Relaxed surfaces of TlInP2 (I-42d)

Miller indices refer to the conventional cell with roughly a = 6.0 Å, c = 11.9 Å. A slab's termination, or an adsorbate's site, needn't be the most stable one. Unless it was free, the lattice is the bulk crystal's, which may come from another functional.

A (110) slab with O added as an adsorbate (4 In, 1 O, 8 P and 4 Tl atoms), relaxed in r2SCAN+rVV10 with the first 8 atoms held:
17
Lattice="7.2864 0 0 -2.4298 6.8693 0 0 0 20.7763" pbc="T T F"
P -1.238 5.969 5.687
P 3.657 2.625 5.753
Tl 3.419 0.154 6.439
In 5.871 3.583 6.479
In 2.548 3.361 7.934
Tl -2.335 6.792 7.906
P 0.136 2.523 8.14
P 2.515 5.906 8.2
P -1.012 5.831 10.048
P 3.747 2.569 10.099
In 3.739 0.026 10.303
Tl -0.981 3.163 10.506
In 4.641 6.502 11.733
Tl 2.192 3.719 11.844
P 2.367 6.225 12.532
P 0.118 2.614 12.938
O 0.541 1.111 13.038

A (110) slab with O added as an adsorbate (4 In, 1 O, 8 P and 4 Tl atoms), relaxed in r2SCAN+rVV10 with the first 8 atoms held:
17
Lattice="7.2864 0 0 -2.4298 6.8693 0 0 0 20.7763" pbc="T T F"
P -1.238 5.969 5.687
P 3.657 2.625 5.753
Tl 3.419 0.154 6.439
In 5.871 3.583 6.479
In 2.548 3.361 7.934
Tl -2.335 6.792 7.906
P 0.136 2.523 8.14
P 2.515 5.906 8.2
P 3.74 2.487 10.081
P -1.097 5.926 10.139
In 1.313 6.804 10.34
Tl -1.039 3.282 10.404
Tl 2.322 3.622 11.917
In 4.623 6.799 11.876
P 0.128 2.371 12.632
P 2.346 6.097 12.587
O -0.637 2.904 13.804

A (110) slab with O added as an adsorbate (4 In, 1 O, 8 P and 4 Tl atoms), relaxed in r2SCAN+rVV10 with the first 8 atoms held:
17
Lattice="7.2864 0 0 -2.4298 6.8693 0 0 0 20.7763" pbc="T T F"
P -1.238 5.969 5.687
P 3.657 2.625 5.753
Tl 3.419 0.154 6.439
In 5.871 3.583 6.479
In 2.548 3.361 7.934
Tl -2.335 6.792 7.906
P 0.136 2.523 8.14
P 2.515 5.906 8.2
P 3.899 2.415 9.962
P -1.198 5.881 10.169
In 1.189 6.762 10.31
Tl -0.838 3.246 10.551
Tl 2.82 3.862 11.643
In 6.975 0.146 11.831
P 2.28 6.082 12.542
P 0.084 2.394 12.981
O 1.627 2.526 13.066

A (110) slab (4 In, 8 P and 4 Tl atoms), relaxed in r2SCAN+rVV10 with the first 8 atoms held:
16
Lattice="7.2864 0 0 -2.4298 6.8693 0 0 0 20.7763" pbc="T T F"
P -1.238 5.969 5.687
P 3.657 2.625 5.753
Tl 3.419 0.154 6.439
In 5.871 3.583 6.479
In 2.548 3.361 7.934
Tl -2.335 6.792 7.906
P 0.136 2.523 8.14
P 2.515 5.906 8.2
P 3.732 2.471 10.076
P -1.081 5.957 10.136
In 1.331 6.796 10.342
Tl -1.119 3.357 10.372
In 7.083 0.146 11.799
Tl 2.207 3.59 11.834
P 2.439 6.06 12.525
P -0.019 2.533 12.59

A (110) slab with S added as an adsorbate (4 In, 8 P, 1 S and 4 Tl atoms), relaxed in r2SCAN+rVV10 with the first 8 atoms held:
17
Lattice="7.2864 0 0 -2.4298 6.8693 0 0 0 20.7763" pbc="T T F"
P -1.238 5.969 5.687
P 3.657 2.625 5.753
Tl 3.419 0.154 6.439
In 5.871 3.583 6.479
In 2.548 3.361 7.934
Tl -2.335 6.792 7.906
P 0.136 2.523 8.14
P 2.515 5.906 8.2
P -1.021 5.985 10.097
P 3.614 2.546 10.162
Tl -1.161 3.312 10.229
In 1.417 6.856 10.377
Tl 1.988 3.649 11.979
In 4.809 5.868 12.112
P -0.345 2.676 12.615
P 2.408 6.14 12.626
S -1.369 4.163 13.665

A (110) slab with S added as an adsorbate (4 In, 8 P, 1 S and 4 Tl atoms), relaxed in r2SCAN+rVV10 with the first 8 atoms held:
17
Lattice="7.2864 0 0 -2.4298 6.8693 0 0 0 20.7763" pbc="T T F"
P -1.238 5.969 5.687
P 3.657 2.625 5.753
Tl 3.419 0.154 6.439
In 5.871 3.583 6.479
In 2.548 3.361 7.934
Tl -2.335 6.792 7.906
P 0.136 2.523 8.14
P 2.515 5.906 8.2
P 3.714 2.494 10.103
P -1.102 5.986 10.174
Tl -1.108 3.363 10.306
In 1.338 6.806 10.365
Tl 2.335 3.64 11.986
In 4.629 6.831 11.963
P -0.002 2.49 12.509
P 2.332 6.127 12.63
S 6.07 3.329 13.837

A (110) slab with S added as an adsorbate (4 In, 8 P, 1 S and 4 Tl atoms), relaxed in r2SCAN+rVV10 with the first 8 atoms held:
17
Lattice="7.2864 0 0 -2.4298 6.8693 0 0 0 20.7763" pbc="T T F"
P -1.238 5.969 5.687
P 3.657 2.625 5.753
Tl 3.419 0.154 6.439
In 5.871 3.583 6.479
In 2.548 3.361 7.934
Tl -2.335 6.792 7.906
P 0.136 2.523 8.14
P 2.515 5.906 8.2
P 3.898 2.435 9.97
P -1.205 5.979 10.177
In 1.219 6.78 10.345
Tl -0.87 3.358 10.444
In 6.812 0.06 11.793
Tl 2.704 3.628 11.823
P 2.198 5.94 12.581
P -0.353 2.348 12.838
S 1.637 1.819 13.318

A (110) slab with S added as an adsorbate (4 In, 8 P, 1 S and 4 Tl atoms), relaxed in r2SCAN+rVV10 with the first 8 atoms held:
17
Lattice="7.2864 0 0 -2.4298 6.8693 0 0 0 20.7763" pbc="T T F"
P -1.238 5.969 5.687
P 3.657 2.625 5.753
Tl 3.419 0.154 6.439
In 5.871 3.583 6.479
In 2.548 3.361 7.934
Tl -2.335 6.792 7.906
P 0.136 2.523 8.14
P 2.515 5.906 8.2
P 3.834 2.446 10.009
P -1.137 6.06 10.158
In 1.351 6.731 10.327
Tl -1.058 3.458 10.407
In 7.1 0.386 11.817
Tl 2.426 3.231 11.959
P 0.068 2.76 12.675
P 2.368 6.695 12.664
S 3.613 5.054 13.335
